Relaxed structures from a DFT study of Rh on Zr's site in ZrO2 (P21/c)

They can include metastable forms and reference structures, such as a clean host or a free molecule. Learned potentials proposed many of the starting structures, and made any amorphous part.

A periodic cell (O96RhZr47, charge -1), relaxed in HSE06:
144
Lattice="-4.2917 -10.4497 -5.2508 4.2917 -10.4497 5.2508 -11.1685 5.2249 5.2802" pbc="T T T"
Zr -3.382 -10.229 -3.723
O -4.942 -9.108 -2.744
O -4.473 -11.8 -2.486
O -4.497 -6.566 -2.494
O -2.615 -14.781 -1.829
O -7.766 -9.558 -1.819
O -2.611 -9.55 -1.835
O -2.617 -4.314 -1.842
Zr -6.061 -10.68 -1.519
Zr -6.053 -5.45 -1.513
Zr -3.806 -13.29 -1.09
Zr -8.961 -8.072 -1.094
Zr -3.818 -8.061 -1.097
O -2.121 -17.403 -0.781
O -7.258 -12.169 -0.774
O -2.098 -12.169 -0.777
O -12.402 -6.927 -0.762
O -7.258 -6.94 -0.781
O -2.113 -6.932 -0.792
O -0.223 -19.636 -0.126
O -5.372 -14.42 -0.117
O -0.226 -14.413 -0.116
O -10.532 -9.174 -0.1
O -5.388 -9.18 -0.115
O -0.227 -9.189 -0.127
O -5.373 -3.984 -0.117
O -0.205 -3.957 -0.127
O -10.507 -3.932 -0.114
O -4.93 -11.723 0.137
O -10.074 -6.479 0.146
O -4.925 -6.506 0.138
O -4.744 -1.452 0.337
O -3.045 -13.965 0.801
O -8.209 -8.731 0.81
O -3.056 -8.739 0.785
O -2.991 -3.57 0.786
O -13.346 -3.515 0.815
O -8.171 -3.481 0.77
Zr -1.354 -18.071 1.097
Zr -6.492 -12.842 1.118
Zr -1.332 -12.848 1.133
Zr -11.636 -7.606 1.127
Zr -6.502 -7.603 1.114
Zr -1.354 -7.605 1.099
Zr -11.632 -2.388 1.115
Zr -1.333 -2.402 1.103
Zr -6.455 -2.326 1.085
Zr -4.247 -15.46 1.534
Zr 0.913 -15.447 1.537
Zr -4.28 -10.206 1.533
Zr 0.883 -10.246 1.545
Zr -9.385 -4.966 1.521
Zr -4.244 -4.99 1.53
Zr 0.912 -5.008 1.528
Zr -4.255 0.177 1.519
Zr -9.404 -10.227 1.553
O -2.537 -16.579 1.842
O -2.563 -11.356 1.808
O -7.688 -6.1 1.84
O -7.695 -11.353 1.856
O -12.84 -6.124 1.869
O -2.547 -6.14 1.856
O -7.692 -0.885 1.869
O -2.496 -0.9 1.855
O -5.792 -14.322 2.507
O -0.657 -14.324 2.512
O -10.964 -9.104 2.531
O -5.845 -9.096 2.508
O -0.722 -9.105 2.491
O -10.959 -3.878 2.518
O -5.793 -3.86 2.512
O -0.647 -3.894 2.507
O -5.811 1.343 2.522
O -5.348 -17.018 2.767
O -10.518 -11.796 2.79
O -5.363 -11.775 2.757
O -0.207 -11.758 2.785
O -10.507 -6.561 2.778
O -5.369 -6.559 2.766
O -0.207 -6.59 2.755
O -10.514 -1.34 2.774
O -5.379 -1.317 2.823
O -8.62 -14.772 3.438
O -3.465 -14.774 3.416
O -8.636 -9.552 3.441
O -3.55 -9.531 3.421
O 1.671 -9.547 3.402
O -8.623 -4.301 3.416
O -3.473 -4.326 3.43
O -8.637 0.907 3.442
Rh -1.853 -10.552 3.46
Zr -6.898 -15.882 3.746
Zr -6.922 -10.668 3.748
Zr -1.767 -5.463 3.735
Zr -6.924 -5.434 3.738
Zr -12.089 -0.206 3.749
Zr -12.089 -10.693 3.773
Zr -12.076 -5.454 3.758
Zr -6.933 -0.22 3.764
Zr -9.827 -13.288 4.18
Zr -4.581 -13.222 4.153
Zr 0.439 -13.237 4.181
Zr -9.834 -8.06 4.176
Zr -4.681 -8.053 4.171
Zr 0.43 -8.123 4.176
Zr -9.836 -2.834 4.181
Zr -4.681 -2.835 4.165
Zr -9.821 2.397 4.18
O -2.883 -12.092 4.432
O -8.122 -12.158 4.486
O 2.206 -12.169 4.466
O -8.122 -6.929 4.476
O -2.964 -6.945 4.478
O -8.134 -1.707 4.502
O -1.078 -9.279 5.134
O -6.255 -9.172 5.146
O -6.243 -3.952 5.145
O -10.947 -11.728 5.412
O -5.783 -11.705 5.391
O -10.941 -6.508 5.418
O -5.794 -6.484 5.401
O -0.638 -6.524 5.389
O -10.95 -1.269 5.406
O -5.801 -1.271 5.422
O -10.93 3.955 5.409
O 1.245 -8.76 6.047
O -9.061 -8.733 6.061
O -3.932 -8.714 6.072
O -9.072 -3.522 6.067
O -3.909 -3.514 6.059
O -9.052 1.713 6.074
Zr -7.355 -7.611 6.374
Zr -2.196 -7.65 6.362
Zr -7.363 -2.4 6.385
Zr -5.102 -10.223 6.796
Zr -5.093 -5.008 6.801
O -8.548 -11.346 7.108
O -8.558 -6.127 7.115
O -3.382 -6.126 7.106
O -8.552 -0.904 7.124
O -6.672 -9.1 7.775
O -6.664 -3.886 7.778
O -6.22 -6.564 8.028
Zr -7.789 -5.453 9.006

A periodic cell (O96RhZr47, charge +1, net moment 2 μB), relaxed in HSE06:
144
Lattice="-4.2917 -10.4497 -5.2508 4.2917 -10.4497 5.2508 -11.1685 5.2249 5.2802" pbc="T T T"
Zr -3.388 -10.29 -3.742
O -4.94 -9.108 -2.772
O -4.49 -6.554 -2.493
O -4.511 -11.783 -2.415
O -2.581 -4.238 -1.865
O -2.602 -14.784 -1.828
O -2.616 -9.561 -1.833
O -7.762 -9.542 -1.841
Zr -6.067 -10.667 -1.496
Zr -6.068 -5.468 -1.511
Zr -3.801 -13.295 -1.068
Zr -8.964 -8.062 -1.082
Zr -3.805 -8.069 -1.112
O -2.115 -17.386 -0.775
O -2.096 -12.176 -0.776
O -7.268 -12.147 -0.759
O -12.41 -6.931 -0.75
O -7.258 -6.941 -0.765
O -2.119 -6.907 -0.788
O -0.236 -19.818 -0.213
O -5.373 -14.415 -0.102
O -0.206 -14.426 -0.116
O -10.515 -9.179 -0.106
O -5.368 -9.176 -0.121
O -0.253 -9.165 -0.135
O -10.539 -3.959 -0.104
O -0.237 -3.971 -0.113
O -5.356 -3.938 -0.139
O -10.072 -6.499 0.143
O -4.93 -6.474 0.141
O -4.931 -11.725 0.171
O -3.002 -3.443 0.699
O -3.035 -13.972 0.812
O -8.185 -8.754 0.805
O -3.048 -8.724 0.795
O -13.394 -3.525 0.813
O -8.192 -3.516 0.8
Zr -1.353 -18.086 1.105
Zr -6.493 -12.844 1.127
Zr -1.339 -12.84 1.101
Zr -11.63 -7.632 1.126
Zr -6.481 -7.609 1.123
Zr -1.357 -7.586 1.098
Zr -11.67 -2.395 1.117
Zr -6.497 -2.378 1.117
Zr -1.25 -2.386 1.177
Zr 0.907 -15.458 1.523
Zr -9.387 -10.238 1.545
Zr -4.242 -10.224 1.539
Zr 0.823 -10.181 1.468
Zr -9.397 -5.006 1.543
Zr -4.221 -4.961 1.513
Zr 0.926 -5.009 1.526
Zr -4.23 0.214 1.535
Zr -4.247 -15.459 1.55
O -2.511 -11.339 1.844
O -2.533 -6.086 1.832
O -2.515 -0.906 1.829
O -2.54 -16.604 1.858
O -7.693 -11.368 1.874
O -12.81 -6.133 1.878
O -7.689 -6.133 1.863
O -7.693 -0.901 1.854
O -5.809 -14.337 2.522
O -0.654 -14.322 2.518
O -10.952 -9.134 2.529
O -5.802 -9.105 2.521
O -0.65 -9.087 2.505
O -10.964 -3.883 2.521
O -5.798 -3.874 2.498
O -0.632 -3.865 2.523
O -5.806 1.342 2.513
O -5.369 -17.015 2.766
O -10.521 -11.854 2.764
O -5.356 -11.794 2.781
O -0.164 -11.772 2.753
O -10.492 -6.582 2.778
O -5.346 -6.55 2.772
O -0.223 -6.549 2.762
O -10.528 -1.332 2.773
O -5.358 -1.335 2.757
O 1.687 -9.487 3.349
O -8.645 -14.765 3.403
O -3.475 -14.78 3.428
O -8.626 -9.556 3.444
O -3.468 -9.544 3.424
O -8.625 -4.316 3.423
O -3.451 -4.274 3.381
O -8.627 0.912 3.429
Zr -1.772 -10.664 3.741
Zr -12.08 -5.453 3.738
Zr -6.925 -5.446 3.742
Zr -1.78 -5.436 3.742
Zr -6.929 -0.202 3.742
Zr -6.927 -15.904 3.75
Zr -12.065 -10.692 3.752
Zr -6.932 -10.696 3.759
Zr -12.072 -0.212 3.759
Zr 0.43 -13.295 4.128
Zr -9.863 -13.344 4.187
Zr -4.677 -13.288 4.171
Zr -9.817 -8.065 4.173
Zr -4.674 -8.058 4.161
Zr 0.458 -8.015 4.178
Zr -9.837 -2.828 4.155
Zr -4.679 -2.822 4.164
Zr -9.848 2.421 4.223
O 2.396 -11.873 4.36
O -8.144 -12.181 4.493
O -2.957 -12.16 4.474
O -8.117 -6.927 4.508
O -2.971 -6.92 4.474
O -8.133 -1.702 4.48
O -1.093 -9.179 5.134
O -6.237 -3.959 5.142
O -6.25 -9.176 5.158
O -10.955 -11.767 5.406
O -5.803 -11.725 5.403
O -0.609 -11.722 5.369
O -10.941 -6.485 5.401
O -5.781 -6.513 5.423
O -0.632 -6.505 5.391
O -10.944 -1.274 5.405
O -5.797 -1.269 5.389
O -10.777 3.744 5.636
O -3.905 -8.745 6.042
O 1.24 -8.746 6.024
O -9.081 -3.52 6.031
O -3.906 -3.534 6.041
O -9.059 -8.712 6.078
O -9.004 1.642 6.054
Zr -7.378 -2.385 6.345
Zr -7.326 -7.653 6.372
Zr -2.206 -7.627 6.371
Zr -5.102 -10.224 6.809
Zr -5.103 -5.016 6.794
O -8.563 -11.34 7.117
O -3.423 -6.15 7.117
O -8.538 -6.05 7.08
O -8.564 -0.93 7.13
O -6.657 -9.082 7.787
O -6.788 -3.946 7.762
O -6.293 -6.502 8.105
Rh -7.9 -5.338 8.731

A periodic cell (O96RhZr47, net moment 1 μB), relaxed in HSE06:
144
Lattice="-4.2917 -10.4497 -5.2508 4.2917 -10.4497 5.2508 -11.1685 5.2249 5.2802" pbc="T T T"
Zr -3.396 -10.273 -3.742
O -4.949 -9.101 -2.747
O -4.489 -6.559 -2.494
O -4.517 -11.768 -2.438
O -2.593 -4.293 -1.86
O -2.61 -14.776 -1.836
O -2.615 -9.554 -1.834
O -7.769 -9.533 -1.833
Zr -6.072 -10.665 -1.498
Zr -6.047 -5.439 -1.514
Zr -3.817 -13.287 -1.092
Zr -8.962 -8.052 -1.085
Zr -3.808 -8.067 -1.107
O -2.114 -17.388 -0.783
O -2.107 -12.17 -0.786
O -7.276 -12.149 -0.759
O -12.405 -6.935 -0.764
O -7.255 -6.923 -0.77
O -2.11 -6.924 -0.788
O -0.233 -19.762 -0.147
O -5.38 -14.408 -0.114
O -0.219 -14.422 -0.129
O -10.515 -9.178 -0.112
O -5.374 -9.171 -0.113
O -0.245 -9.177 -0.133
O -10.535 -3.958 -0.11
O -0.225 -3.978 -0.126
O -5.345 -3.925 -0.139
O -10.074 -6.494 0.141
O -4.926 -6.473 0.138
O -4.939 -11.721 0.16
O -3.009 -3.462 0.729
O -3.045 -13.966 0.797
O -8.189 -8.743 0.803
O -3.048 -8.728 0.796
O -13.371 -3.529 0.811
O -8.19 -3.518 0.796
Zr -1.342 -18.094 1.103
Zr -6.5 -12.845 1.122
Zr -1.346 -12.841 1.101
Zr -11.638 -7.625 1.119
Zr -6.485 -7.604 1.118
Zr -1.351 -7.595 1.1
Zr -11.666 -2.393 1.113
Zr -6.485 -2.383 1.104
Zr -1.287 -2.335 1.105
Zr -4.237 -15.456 1.542
Zr 0.904 -15.462 1.518
Zr -9.393 -10.234 1.539
Zr -4.25 -10.222 1.538
Zr 0.847 -10.212 1.485
Zr -9.399 -5.002 1.542
Zr -4.227 -4.956 1.504
Zr 0.911 -4.992 1.519
Zr -4.242 0.224 1.534
O -2.53 -16.587 1.848
O -2.532 -11.343 1.843
O -2.535 -6.093 1.827
O -7.692 -0.899 1.848
O -7.695 -11.36 1.864
O -12.811 -6.127 1.871
O -7.694 -6.13 1.863
O -2.536 -0.89 1.851
O -5.807 -14.335 2.515
O -0.637 -14.312 2.501
O -10.957 -9.127 2.521
O -5.809 -9.101 2.519
O -0.64 -9.089 2.508
O -10.961 -3.881 2.52
O -5.805 -3.874 2.5
O -0.64 -3.856 2.503
O -5.811 1.349 2.509
O -0.199 -11.764 2.748
O -5.367 -17.01 2.76
O -10.522 -11.836 2.766
O -5.363 -11.792 2.777
O -10.495 -6.578 2.775
O -5.355 -6.553 2.771
O -0.221 -6.55 2.759
O -10.519 -1.335 2.774
O -5.361 -1.335 2.758
O -8.643 -14.765 3.409
O -3.468 -14.768 3.419
O -8.629 -9.551 3.431
O -3.474 -9.538 3.421
O 1.697 -9.518 3.381
O -8.627 -4.317 3.426
O -3.464 -4.284 3.389
O -8.632 0.913 3.426
Zr -6.931 -15.899 3.743
Zr -12.074 -10.687 3.746
Zr -1.775 -10.666 3.739
Zr -12.083 -5.454 3.738
Zr -6.927 -5.45 3.744
Zr -1.78 -5.428 3.727
Zr -6.937 -0.204 3.738
Zr -6.937 -10.693 3.759
Zr -12.07 -0.22 3.756
Zr 0.534 -13.241 4.122
Zr -9.879 -13.347 4.193
Zr -4.678 -13.286 4.167
Zr -9.825 -8.069 4.169
Zr -4.682 -8.057 4.162
Zr 0.461 -8.02 4.172
Zr -9.838 -2.833 4.164
Zr -4.684 -2.825 4.165
Zr -9.862 2.432 4.21
O 2.309 -12.031 4.397
O -8.145 -12.175 4.489
O -2.969 -12.152 4.474
O -8.127 -6.928 4.504
O -2.974 -6.917 4.471
O -8.135 -1.706 4.482
O -1.097 -9.169 5.129
O -6.243 -3.96 5.144
O -6.247 -9.182 5.152
O -10.954 -11.757 5.405
O -5.799 -11.726 5.4
O -0.622 -11.705 5.372
O -10.949 -6.496 5.399
O -5.794 -6.51 5.422
O -0.631 -6.498 5.383
O -10.943 -1.28 5.407
O -5.802 -1.269 5.39
O -10.773 3.776 5.601
O -3.906 -8.739 6.042
O 1.23 -8.731 6.033
O -9.077 -3.528 6.047
O -3.916 -3.527 6.047
O -9.011 1.656 6.048
O -9.059 -8.745 6.057
Zr -7.355 -7.635 6.388
Zr -2.208 -7.615 6.363
Zr -7.378 -2.385 6.359
Zr -5.103 -10.221 6.804
Zr -5.124 -5.011 6.804
O -8.558 -11.35 7.114
O -8.609 -6.15 7.111
O -3.425 -6.14 7.111
O -8.569 -0.922 7.124
O -6.662 -9.081 7.78
O -6.773 -3.919 7.775
O -6.291 -6.493 8.084
Rh -7.9 -5.352 8.751

A periodic cell (O96RhZr47, charge -1), relaxed in HSE06:
144
Lattice="-4.2917 -10.4497 -5.2508 4.2917 -10.4497 5.2508 -11.1685 5.2249 5.2802" pbc="T T T"
Zr -3.395 -10.273 -3.744
O -4.951 -9.107 -2.74
O -4.488 -6.569 -2.496
O -4.519 -11.767 -2.439
O -2.613 -14.776 -1.833
O -2.614 -9.559 -1.831
O -7.777 -9.543 -1.821
O -2.605 -4.325 -1.847
Zr -6.072 -10.67 -1.499
Zr -6.038 -5.432 -1.517
Zr -3.821 -13.285 -1.098
Zr -8.96 -8.053 -1.082
Zr -3.809 -8.072 -1.106
O -2.104 -17.396 -0.784
O -7.274 -12.157 -0.761
O -2.107 -12.17 -0.786
O -12.394 -6.944 -0.767
O -7.25 -6.927 -0.774
O -2.106 -6.94 -0.793
O -0.218 -19.73 -0.128
O -5.383 -14.402 -0.118
O -0.22 -14.42 -0.129
O -10.514 -9.182 -0.109
O -5.38 -9.175 -0.112
O -0.237 -9.18 -0.127
O -10.531 -3.962 -0.108
O -0.222 -3.984 -0.129
O -5.355 -3.932 -0.126
O -10.07 -6.495 0.146
O -4.922 -6.479 0.134
O -4.941 -11.721 0.159
O -3.048 -13.964 0.796
O -8.192 -8.737 0.811
O -3.058 -8.731 0.798
O -13.355 -3.535 0.813
O -8.195 -3.515 0.803
O -3.019 -3.481 0.758
Zr -1.336 -18.1 1.099
Zr -6.503 -12.85 1.122
Zr -1.34 -12.843 1.106
Zr -11.642 -7.627 1.12
Zr -6.484 -7.606 1.115
Zr -1.35 -7.603 1.102
Zr -11.662 -2.397 1.114
Zr -6.48 -2.389 1.103
Zr -1.303 -2.326 1.073
Zr -4.233 -15.458 1.538
Zr 0.905 -15.46 1.522
Zr -9.396 -10.233 1.545
Zr -4.252 -10.227 1.541
Zr 0.871 -10.206 1.521
Zr -9.399 -5.005 1.546
Zr -4.233 -4.966 1.509
Zr 0.908 -4.99 1.518
Zr -4.242 0.227 1.533
O -2.522 -16.576 1.843
O -2.543 -11.353 1.844
O -2.536 -6.101 1.828
O -7.688 -0.896 1.845
O -7.692 -11.354 1.861
O -12.804 -6.125 1.873
O -7.688 -6.125 1.857
O -2.541 -0.885 1.857
O -5.804 -14.336 2.515
O -0.641 -14.323 2.495
O -10.955 -9.119 2.525
O -5.813 -9.104 2.519
O -0.694 -9.096 2.496
O -10.959 -3.883 2.525
O -5.807 -3.878 2.506
O -0.642 -3.861 2.5
O -5.812 1.349 2.512
O -0.211 -11.775 2.745
O -5.359 -17.014 2.766
O -10.515 -11.815 2.773
O -5.366 -11.796 2.778
O -10.49 -6.575 2.782
O -5.355 -6.561 2.766
O -0.217 -6.56 2.754
O -10.514 -1.341 2.774
O -5.363 -1.34 2.762
O -8.637 -14.773 3.419
O -3.468 -14.773 3.426
O -8.632 -9.557 3.44
O -3.485 -9.553 3.429
O 1.601 -9.531 3.409
O -8.628 -4.326 3.434
O -3.472 -4.302 3.404
O -8.634 0.911 3.426
Zr -6.929 -15.903 3.743
Zr -1.77 -10.668 3.736
Zr -12.078 -5.456 3.749
Zr -6.925 -5.454 3.746
Zr -1.772 -5.434 3.726
Zr -6.937 -0.206 3.737
Zr -12.076 -10.688 3.752
Zr -6.937 -10.693 3.761
Zr -12.07 -0.225 3.755
Zr 0.571 -13.222 4.141
Zr -9.879 -13.349 4.193
Zr -4.675 -13.288 4.168
Zr -9.823 -8.065 4.178
Zr -4.682 -8.061 4.164
Zr 0.471 -8.053 4.159
Zr -9.835 -2.836 4.171
Zr -4.684 -2.834 4.169
Zr -9.869 2.438 4.198
O 2.268 -12.092 4.42
O -8.138 -12.178 4.487
O -2.97 -12.159 4.474
O -8.114 -6.945 4.491
O -2.97 -6.929 4.464
O -8.13 -1.708 4.476
O -1.104 -9.173 5.134
O -6.244 -3.964 5.141
O -6.243 -9.188 5.152
O -10.947 -11.749 5.406
O -5.795 -11.728 5.4
O -0.631 -11.705 5.379
O -10.947 -6.499 5.405
O -5.789 -6.508 5.407
O -0.643 -6.484 5.389
O -10.942 -1.282 5.406
O -5.798 -1.269 5.394
O -10.761 3.772 5.605
O -3.91 -8.733 6.049
O -9.062 -8.74 6.069
O 1.22 -8.715 6.06
O -9.073 -3.514 6.053
O -3.92 -3.522 6.055
O -9.008 1.654 6.054
Zr -7.348 -7.623 6.401
Zr -2.203 -7.612 6.362
Zr -7.371 -2.381 6.367
Zr -5.104 -10.222 6.805
Zr -5.133 -5.021 6.813
O -8.553 -11.354 7.11
O -8.58 -6.131 7.076
O -3.406 -6.128 7.104
O -8.564 -0.916 7.125
O -6.674 -9.1 7.78
O -6.739 -3.881 7.759
O -6.224 -6.533 8.054
Rh -7.87 -5.327 8.728

A periodic cell (O96RhZr47, charge -1), relaxed in HSE06:
144
Lattice="-4.2917 -10.4497 -5.2508 4.2917 -10.4497 5.2508 -11.1685 5.2249 5.2802" pbc="T T T"
Zr -3.386 -10.237 -3.728
O -4.931 -9.099 -2.755
O -4.487 -11.795 -2.496
O -4.501 -6.551 -2.506
O -2.613 -14.785 -1.831
O -2.604 -9.551 -1.847
O -7.759 -9.549 -1.825
O -2.689 -4.308 -1.841
Zr -6.036 -10.659 -1.516
Zr -6.061 -5.445 -1.514
Zr -3.808 -13.298 -1.106
Zr -8.966 -8.065 -1.082
Zr -3.72 -7.999 -1.11
O -2.105 -17.396 -0.785
O -7.249 -12.154 -0.774
O -2.105 -12.166 -0.793
O -12.429 -6.955 -0.763
O -7.26 -6.935 -0.777
O -2.022 -6.869 -0.831
O -0.219 -19.647 -0.128
O -5.379 -14.401 -0.111
O -0.235 -14.407 -0.126
O -10.53 -9.188 -0.108
O -5.354 -9.158 -0.126
O -0.22 -9.211 -0.129
O -0.217 -4.057 -0.128
O -10.534 -3.964 -0.099
O -5.394 -3.949 -0.116
O -4.921 -11.705 0.134
O -10.086 -6.505 0.15
O -4.921 -6.482 0.128
O -3.056 -13.958 0.798
O -8.193 -8.741 0.804
O -3.018 -8.707 0.759
O -13.352 -3.517 0.819
O -8.2 -3.51 0.798
O -3.07 -3.491 0.809
Zr -1.339 -18.069 1.106
Zr -6.482 -12.832 1.115
Zr -1.349 -12.829 1.102
Zr -11.661 -7.623 1.115
Zr -6.479 -7.615 1.103
Zr -1.302 -7.552 1.074
Zr -6.493 -2.388 1.111
Zr -1.335 -2.426 1.099
Zr -11.639 -2.4 1.15
Zr -4.251 -15.453 1.541
Zr 0.873 -15.432 1.521
Zr -9.397 -10.231 1.546
Zr -4.232 -10.192 1.509
Zr 0.909 -10.216 1.518
Zr -4.241 -5 1.533
Zr 0.898 -5.049 1.507
Zr -4.231 0.215 1.539
Zr -9.394 -4.999 1.554
O -2.542 -16.579 1.845
O -2.535 -11.327 1.828
O -7.687 -6.123 1.845
O -2.521 -0.903 1.844
O -7.687 -11.351 1.857
O -12.844 -6.131 1.859
O -2.539 -6.111 1.858
O -7.697 -0.904 1.853
O -5.811 -14.33 2.519
O -0.692 -14.322 2.496
O -10.958 -9.11 2.525
O -5.806 -9.105 2.506
O -0.64 -9.087 2.5
O -10.964 -3.876 2.529
O -5.811 -3.877 2.512
O -0.658 -3.884 2.511
O -5.802 1.337 2.515
O -5.365 -17.023 2.778
O -10.489 -11.802 2.782
O -5.354 -11.787 2.766
O -0.216 -11.786 2.755
O -10.513 -6.568 2.774
O -5.361 -6.566 2.762
O -0.225 -6.544 2.812
O -10.515 -1.31 2.803
O -5.358 -1.341 2.766
O -8.63 -14.783 3.44
O -3.483 -14.779 3.429
O -8.627 -9.552 3.434
O 1.68 -9.552 3.418
O -3.47 -9.528 3.405
O -8.632 -4.316 3.426
O -3.484 -4.319 3.43
O -8.636 0.901 3.42
Rh -12.16 -0.104 3.477
Zr -12.076 -10.682 3.749
Zr -6.923 -10.68 3.747
Zr -1.771 -10.66 3.727
Zr -6.936 -5.433 3.737
Zr -6.927 -0.23 3.743
Zr -6.936 -15.919 3.761
Zr -12.069 -5.451 3.755
Zr -1.779 -5.447 3.752
Zr -9.822 -13.291 4.179
Zr -4.681 -13.287 4.164
Zr 0.472 -13.279 4.159
Zr -9.833 -8.062 4.171
Zr -4.683 -8.06 4.169
Zr 0.472 -8.062 4.153
Zr -9.868 -2.789 4.199
Zr -4.667 -2.829 4.169
Zr -9.878 2.325 4.193
O -8.113 -12.171 4.491
O -2.969 -12.155 4.464
O 2.189 -12.172 4.467
O -8.129 -6.934 4.476
O -2.981 -6.934 4.49
O -8.101 -1.72 4.484
O -6.242 -9.19 5.141
O -1.09 -9.178 5.133
O -6.221 -3.958 5.142
O -10.946 -11.725 5.405
O -5.788 -11.734 5.407
O -0.641 -11.71 5.389
O -10.941 -6.508 5.406
O -5.797 -6.496 5.394
O -0.648 -6.498 5.41
O -5.777 -1.272 5.397
O -10.945 3.924 5.406
O -10.759 -1.454 5.605
O 1.245 -8.741 6.047
O -9.071 -8.741 6.053
O -3.919 -8.748 6.056
O -9.006 -3.572 6.054
O -3.899 -3.513 6.062
O -9.062 1.688 6.064
Zr -7.369 -7.607 6.368
Zr -2.21 -7.626 6.373
Zr -7.349 -2.403 6.371
Zr -5.132 -10.247 6.814
Zr -5.103 -5.009 6.796
O -8.579 -11.358 7.076
O -8.563 -6.142 7.125
O -3.399 -6.131 7.112
O -8.511 -0.902 7.124
O -6.737 -9.107 7.76
O -6.662 -3.895 7.776
O -6.223 -6.591 8.024
Zr -7.783 -5.464 9.003

A periodic cell (O96RhZr47, charge -2, net moment 1 μB), relaxed in HSE06:
144
Lattice="-4.2917 -10.4497 -5.2508 4.2917 -10.4497 5.2508 -11.1685 5.2249 5.2802" pbc="T T T"
Zr -3.373 -10.206 -3.725
O -4.957 -9.117 -2.732
O -4.515 -11.794 -2.485
O -4.507 -6.59 -2.501
O -2.628 -14.759 -1.835
O -7.784 -9.569 -1.816
O -2.616 -9.552 -1.834
O -2.672 -4.424 -1.806
Zr -6.061 -10.676 -1.523
Zr -6.065 -5.451 -1.525
Zr -3.824 -13.274 -1.099
Zr -8.974 -8.062 -1.084
Zr -3.813 -8.065 -1.089
O -2.103 -17.38 -0.791
O -7.255 -12.177 -0.802
O -2.117 -12.146 -0.786
O -7.249 -6.959 -0.796
O -2.093 -6.975 -0.789
O -12.393 -6.947 -0.783
O -0.166 -19.465 -0.067
O -5.381 -14.404 -0.126
O -0.243 -14.379 -0.131
O -10.536 -9.183 -0.103
O -5.385 -9.189 -0.112
O -0.217 -9.179 -0.122
O -10.513 -3.96 -0.106
O -5.411 -3.979 -0.108
O -0.231 -3.968 -0.124
O -4.938 -11.719 0.138
O -10.071 -6.497 0.147
O -4.922 -6.509 0.123
O -3.058 -13.945 0.799
O -8.206 -8.723 0.813
O -3.053 -8.744 0.805
O -13.306 -3.535 0.804
O -8.209 -3.489 0.827
O -3.084 -3.534 0.827
Zr -1.32 -18.046 1.105
Zr -6.515 -12.851 1.105
Zr -1.33 -12.832 1.096
Zr -11.663 -7.609 1.117
Zr -6.493 -7.62 1.108
Zr -1.317 -7.639 1.111
Zr -11.638 -2.395 1.121
Zr -6.489 -2.388 1.115
Zr -1.363 -2.424 1.077
Zr -4.247 -15.444 1.531
Zr 0.92 -15.447 1.517
Zr -4.249 -10.235 1.542
Zr -9.399 -5.003 1.547
Zr -4.254 -5.027 1.538
Zr 0.918 -4.988 1.514
Zr -4.258 0.227 1.535
Zr 1.019 -10.267 1.584
Zr -9.41 -10.223 1.553
O -2.534 -16.54 1.832
O -7.687 -11.339 1.839
O -2.541 -11.347 1.844
O -7.671 -6.098 1.817
O -2.531 -6.138 1.836
O -7.684 -0.879 1.839
O -2.547 -0.894 1.807
O -12.837 -6.117 1.87
O -5.798 -14.32 2.511
O -0.67 -14.345 2.493
O -10.962 -9.074 2.526
O -5.812 -9.106 2.513
O -0.674 -9.101 2.525
O -10.96 -3.882 2.528
O -5.809 -3.885 2.513
O -0.667 -3.888 2.497
O -5.818 1.352 2.523
O -0.216 -11.818 2.747
O -5.353 -6.581 2.739
O -5.333 -17.02 2.769
O -5.361 -11.789 2.77
O -10.503 -11.711 2.791
O -10.502 -6.551 2.776
O -0.196 -6.569 2.751
O -10.504 -1.353 2.779
O -5.366 -1.343 2.761
O -8.595 -14.78 3.444
O -3.486 -14.781 3.441
O -8.636 -9.562 3.437
O -3.485 -9.566 3.436
O -3.487 -4.354 3.432
O -8.647 0.908 3.434
O 1.586 -9.63 3.522
O -8.645 -4.349 3.459
Zr -6.917 -15.898 3.736
Zr -6.924 -10.67 3.748
Zr -1.752 -10.664 3.725
Zr -6.919 -5.457 3.74
Zr -1.766 -5.457 3.727
Zr -6.94 -0.216 3.74
Zr -12.077 -10.651 3.763
Zr -12.059 -5.442 3.768
Zr -12.078 -0.231 3.756
Zr -9.823 -13.291 4.133
Zr 0.461 -13.316 4.148
Zr -9.875 2.446 4.126
Zr -4.671 -13.275 4.169
Zr -4.682 -8.06 4.167
Zr 0.48 -8.072 4.159
Zr -9.816 -8.048 4.18
Zr -4.681 -2.855 4.172
Zr -9.827 -2.838 4.191
O 2.189 -12.385 4.388
O -8.076 -7 4.407
O -8.103 -12.162 4.476
O -2.955 -12.17 4.468
Rh 3.076 -10.618 4.497
O -2.954 -6.96 4.456
O -8.114 -1.717 4.46
O -6.224 -9.196 5.144
O -6.255 -3.959 5.122
O -1.093 -9.185 5.154
O -5.777 -6.482 5.332
O -10.938 -11.669 5.405
O -5.778 -11.723 5.399
O -0.63 -11.724 5.38
O -10.947 -6.495 5.397
O -0.64 -6.485 5.387
O -10.939 -1.27 5.405
O -5.781 -1.265 5.393
O -10.901 3.939 5.452
O -3.905 -3.513 6.041
O -9.067 -8.747 6.069
O -3.915 -8.721 6.063
O 1.239 -8.713 6.081
O -9.072 -3.457 6.108
O -9.072 1.734 6.068
Zr -7.335 -7.576 6.4
Zr -2.207 -7.601 6.367
Zr -7.333 -2.379 6.388
Zr -5.117 -10.217 6.803
Zr -5.162 -5.026 6.834
O -8.538 -6.13 6.922
O -8.546 -11.364 7.108
O -3.344 -6.083 7.079
O -8.537 -0.865 7.109
O -6.52 -3.729 7.704
O -6.715 -9.145 7.784
O -6.035 -6.668 7.89
